Relaxed structures from a DFT study of an adlayer of Cp on Si-terminated MnP-type RhSi(011) (axes b < a < c)

They can include metastable forms and reference structures, such as a clean host or a free molecule. Learned potentials proposed many of the starting structures, and made any amorphous part.

A slab (C45H45Rh48Si48), relaxed in rev-vdW-DF2 with the first 48 atoms held:
186
Lattice="13.2151 0 0 -5.5688 11.9845 0 0 0 25" pbc="T T F"
Si 12.645 1.027 6
Si 5.431 1.414 6
Si 7.949 4.023 6
Si 0.735 4.41 6
Si 3.253 7.019 6
Si 9.255 7.406 6
Si -1.443 10.016 6
Si 4.559 10.403 6
Rh 10.353 0.718 6.726
Rh 1.421 2.201 6.726
Rh 5.657 3.714 6.726
Rh 9.94 5.197 6.726
Rh 0.961 6.71 6.726
Rh 5.244 8.194 6.726
Rh -3.735 9.707 6.726
Rh 0.548 11.19 6.726
Rh 3.475 0.243 6.992
Rh 7.711 1.756 6.992
Rh -1.221 3.239 6.992
Rh 3.015 4.752 6.992
Rh 7.298 6.235 6.992
Rh -1.681 7.748 6.992
Rh 2.602 9.231 6.992
Rh 6.838 10.744 6.992
Si 3.701 2.543 7.718
Si 9.702 2.93 7.718
Si -0.995 5.539 7.718
Si 5.006 5.926 7.718
Si 7.524 8.535 7.718
Si 0.31 8.922 7.718
Si 2.828 11.531 7.718
Si -4.386 11.918 7.718
Si 0.161 2.173 8.795
Si 6.162 2.559 8.795
Si 8.68 5.169 8.795
Si 1.466 5.556 8.795
Si 3.984 8.165 8.795
Si -3.23 8.552 8.795
Si -0.712 11.161 8.795
Si 5.289 11.548 8.795
Rh 6.848 0.35 9.521
Rh 11.084 1.863 9.521
Rh 2.152 3.346 9.521
Rh 6.388 4.859 9.521
Rh -2.544 6.343 9.521
Rh 1.692 7.856 9.521
Rh 5.975 9.339 9.521
Rh -3.004 10.852 9.521
Rh 4.234 1.391 9.715
Rh 8.445 2.948 9.708
Rh 3.753 5.939 9.727
Rh 3.362 10.372 9.693
Rh 7.564 11.911 9.716
Rh -0.457 4.404 9.758
Rh 8.04 7.371 9.797
Rh -0.966 8.904 9.791
Si 9.113 0.714 10.401
Si 10.471 4.091 10.445
Si 1.96 1.067 10.466
Si 4.402 3.718 10.463
Si -0.31 6.721 10.529
Si 5.777 7.058 10.55
Si 8.264 9.694 10.513
Si 1.068 10.072 10.471
Si 11.642 0.741 11.643
Si 6.927 3.759 11.576
Si 2.272 6.852 11.611
Si 5.617 0.398 11.71
Si 0.97 3.438 11.679
Si 9.478 6.428 11.696
Si 4.809 9.333 11.686
Si -2.467 9.79 11.784
Rh 7.671 1.547 12.083
Rh 3.292 0.168 12.232
Rh -1.377 3.066 12.188
Rh 2.982 4.619 12.229
Rh 2.451 9.175 12.175
Rh 6.85 10.556 12.194
Rh 4.101 11.539 12.331
Rh 0.683 1.167 12.382
Rh 4.965 2.609 12.412
Rh 9.198 4.09 12.412
Rh -0.183 10.112 12.432
Rh 0.322 5.646 12.47
Rh 7.176 6.004 12.513
Rh 4.535 7.05 12.539
Rh -1.756 7.529 12.531
Rh 8.796 8.595 12.512
Si 9.829 1.853 13.103
Si 2.723 2.311 13.303
Si -1.949 5.175 13.303
Si 1.823 11.331 13.272
Si 5.314 4.773 13.364
Si 0.615 7.985 13.364
Si 6.48 8.31 13.364
Si -4.182 11.057 13.377
H 2.424 5.38 14.062
H 8.977 4.392 14.196
C 7.859 4.751 14.307
C 3.466 5.765 14.263
H 6.957 2.667 14.43
C 11.78 2.759 14.36
H 3.031 7.965 14.379
H -0.447 2.355 14.618
H -1.491 8.66 14.644
C 3.63 7.122 14.695
C -2.092 7.716 14.688
H 7.101 9.853 14.775
H 4.743 10.689 14.835
H 8.058 0.862 14.884
C 10.625 1.876 14.853
C 7.164 3.6 14.942
H -4.013 8.846 14.926
H 5.445 1.253 15.032
C -1.698 4.135 14.978
H 0.851 4.283 15.048
H 1.85 9.144 15.038
C 7.359 0.024 15.11
H 10.87 0.83 15.085
C 4.406 4.961 15.107
C 6.346 9.11 15.132
C 2.301 2.544 15.191
H -0.412 10.355 15.222
H 1.553 1.709 15.257
H 8.594 6.617 15.27
C 0.955 8.526 15.269
C -4.29 11.182 15.345
H 4.177 3.925 15.361
H -0.797 4.561 15.422
C 8.043 5.697 15.397
C -3.284 8.196 15.395
H -0.457 6.401 15.522
H 12.548 0.374 15.552
C 5.313 10.096 15.555
H 8.45 10.215 15.614
C 6.134 0.681 15.651
C 1.576 3.753 15.658
C -1.425 6.858 15.677
C -0.038 9.507 15.8
C 4.355 7.119 15.917
C 0.305 0.148 15.972
C 10.005 2.634 15.955
C 10.478 3.899 16.007
C 4.804 5.85 16.175
H -2.256 10.582 16.174
H 3.92 1.425 16.316
C 3.25 2.271 16.308
C 7.046 3.848 16.285
H 3.236 10.688 16.274
C -3.156 11.17 16.31
C 2.38 11.343 16.305
C 6.882 8.602 16.418
H 1.962 6.848 16.466
C 1.29 7.698 16.469
H 7.603 7.805 16.501
H 9.263 2.204 16.628
C 7.567 5.154 16.564
H 4.449 7.982 16.565
H 10.174 4.659 16.719
C -3.211 7.818 16.71
C 1.964 4.059 16.93
C -2.071 6.959 16.874
C 5.378 10.246 16.913
C 6.108 0.52 17.003
H 6.633 3.154 17.017
H 5.312 5.539 17.079
C -0.193 9.31 17.138
C 0.755 0.488 17.214
C 2.998 3.131 17.336
C 6.339 9.313 17.446
C 1.667 11.688 17.407
C -3.514 11.875 17.42
H 1.574 4.874 17.539
H 7.61 5.624 17.548
H 9.342 8.136 17.515
H 4.826 10.972 17.509
C 0.644 8.203 17.551
H 5.364 0.924 17.689
H -1.738 6.529 17.819
H -0.798 9.921 17.808
H 0.223 1.109 17.935
H 2.653 -0.001 18.325
H 3.496 3.134 18.306
H 1.877 11.368 18.428
H 6.578 9.195 18.503
H 0.718 7.824 18.572

A slab (C45H45Rh48Si48), relaxed in rev-vdW-DF2 with the first 48 atoms held:
186
Lattice="13.2151 0 0 -5.5688 11.9845 0 0 0 25" pbc="T T F"
Si 12.645 1.027 6
Si 5.431 1.414 6
Si 7.949 4.023 6
Si 0.735 4.41 6
Si 3.253 7.019 6
Si 9.255 7.406 6
Si -1.443 10.016 6
Si 4.559 10.403 6
Rh 10.353 0.718 6.726
Rh 1.421 2.201 6.726
Rh 5.657 3.714 6.726
Rh 9.94 5.197 6.726
Rh 0.961 6.71 6.726
Rh 5.244 8.194 6.726
Rh -3.735 9.707 6.726
Rh 0.548 11.19 6.726
Rh 3.475 0.243 6.992
Rh 7.711 1.756 6.992
Rh -1.221 3.239 6.992
Rh 3.015 4.752 6.992
Rh 7.298 6.235 6.992
Rh -1.681 7.748 6.992
Rh 2.602 9.231 6.992
Rh 6.838 10.744 6.992
Si 3.701 2.543 7.718
Si 9.702 2.93 7.718
Si -0.995 5.539 7.718
Si 5.006 5.926 7.718
Si 7.524 8.535 7.718
Si 0.31 8.922 7.718
Si 2.828 11.531 7.718
Si -4.386 11.918 7.718
Si 0.161 2.173 8.795
Si 6.162 2.559 8.795
Si 8.68 5.169 8.795
Si 1.466 5.556 8.795
Si 3.984 8.165 8.795
Si -3.23 8.552 8.795
Si -0.712 11.161 8.795
Si 5.289 11.548 8.795
Rh 6.848 0.35 9.521
Rh 11.084 1.863 9.521
Rh 2.152 3.346 9.521
Rh 6.388 4.859 9.521
Rh -2.544 6.343 9.521
Rh 1.692 7.856 9.521
Rh 5.975 9.339 9.521
Rh -3.004 10.852 9.521
Rh 4.239 1.391 9.697
Rh 8.439 2.939 9.738
Rh -0.46 4.39 9.725
Rh 3.755 5.939 9.738
Rh -0.95 8.937 9.728
Rh 7.553 11.912 9.71
Rh 8.027 7.367 9.797
Rh 3.359 10.374 9.753
Si 1.948 1.069 10.431
Si 10.466 4.084 10.439
Si -0.281 6.735 10.442
Si 9.096 0.715 10.489
Si 4.424 3.716 10.455
Si 8.243 9.706 10.485
Si 5.758 7.075 10.586
Si 1.089 10.05 10.561
Si 0.974 3.394 11.649
Si 6.957 3.78 11.636
Si 9.466 6.44 11.644
Si 2.297 6.873 11.634
Si 5.656 0.379 11.671
Si 11.578 0.736 11.662
Si 4.733 9.386 11.712
Si -2.427 9.793 11.738
Rh 3.309 0.172 12.156
Rh 7.659 1.562 12.229
Rh -1.361 3.092 12.165
Rh 2.999 4.604 12.235
Rh -1.67 7.55 12.204
Rh 6.819 10.542 12.188
Rh 2.397 9.096 12.32
Rh 0.667 1.121 12.35
Rh 4.971 2.594 12.397
Rh 9.213 4.13 12.403
Rh 0.347 5.617 12.36
Rh 8.794 8.602 12.46
Rh -0.15 10.117 12.518
Rh 4.059 11.625 12.47
Rh 7.202 6.085 12.586
Rh 4.559 7.12 12.606
Si 9.871 1.947 13.238
Si -1.933 5.305 13.154
Si 2.697 2.267 13.276
Si 5.302 4.814 13.278
Si -4.191 10.95 13.261
Si 0.439 7.861 13.428
Si 6.488 8.408 13.48
Si 1.548 11.562 13.728
H 2.407 4.898 14.081
H 8.975 4.722 14.218
C -1.256 3.051 14.32
C 3.424 5.355 14.306
H 2.713 7.428 14.422
H 9.515 7.396 14.427
H 4.096 10.994 14.377
H 4.948 0.275 14.478
H -0.255 2.676 14.549
C 8.198 5.534 14.482
C 3.457 6.705 14.741
H 6.402 11.291 14.659
H 6.473 2.43 14.761
C 10.858 2.173 14.918
C -1.51 4.464 14.863
C 3.092 11.106 14.899
H -2.882 11.948 14.859
C 8.917 6.703 15.026
H -2.016 9.523 14.973
C 5.861 0.291 15.115
H 1.329 1.731 15.096
C 4.461 4.636 15.098
C -3.588 11.133 15.104
H 11.181 1.162 15.212
C 2.179 2.436 15.196
H -0.617 5.026 15.177
H 2.813 8.911 15.216
H 4.391 3.564 15.292
H 0.941 4.363 15.306
H -2.014 7.548 15.313
C 6.704 9.126 15.314
H 7.817 9.125 15.252
C 0.238 7.877 15.422
C 6.198 1.684 15.504
H 0.274 8.99 15.475
C 6.275 10.554 15.452
C -2.767 10.001 15.595
H 8.78 1.237 15.683
H 7.076 3.957 15.655
C 7.586 4.912 15.67
C 2.854 9.879 15.683
C 1.643 3.695 15.791
C 8.706 0.188 15.92
C 4.235 6.778 15.923
C -1.106 7.428 15.887
C 10.289 2.998 16.009
C 10.744 4.264 15.96
H 3.618 0.98 16.239
C 4.805 5.547 16.162
H 0.459 0.363 16.31
C 3.064 1.911 16.281
C -4.411 11.517 16.281
C 8.731 6.757 16.38
C 0.022 11.613 16.417
C 1.131 7.408 16.533
H 4.342 7.668 16.535
H -0.306 10.585 16.538
H 10.437 5.054 16.631
H 2.189 7.589 16.61
C 6.402 8.567 16.662
C 5.85 10.783 16.722
H 9.577 2.64 16.752
C 7.933 5.626 16.782
C 6.121 1.813 16.859
H 6.591 7.541 16.945
C -3.053 9.783 16.909
H 5.411 5.284 17.021
H 9.107 7.532 17.043
C 2.747 10.195 17
C 2.118 3.839 17.061
C -1.008 6.869 17.121
C 2.915 11.624 17.143
H 5.559 11.747 17.134
C -4.075 10.718 17.331
C 5.73 0.542 17.423
C 2.996 2.732 17.361
H 6.323 2.716 17.436
C 0.38 6.861 17.523
C 5.931 9.553 17.472
H -2.557 9.06 17.554
H 1.87 4.655 17.735
H -1.832 6.492 17.724
H 7.686 5.372 17.815
H 2.539 9.506 17.818
H 8.408 0.185 18.084
H 3.521 2.579 18.304
H -4.493 10.776 18.336
H 5.573 0.345 18.484
H 0.755 6.506 18.483
H 5.668 9.443 18.525
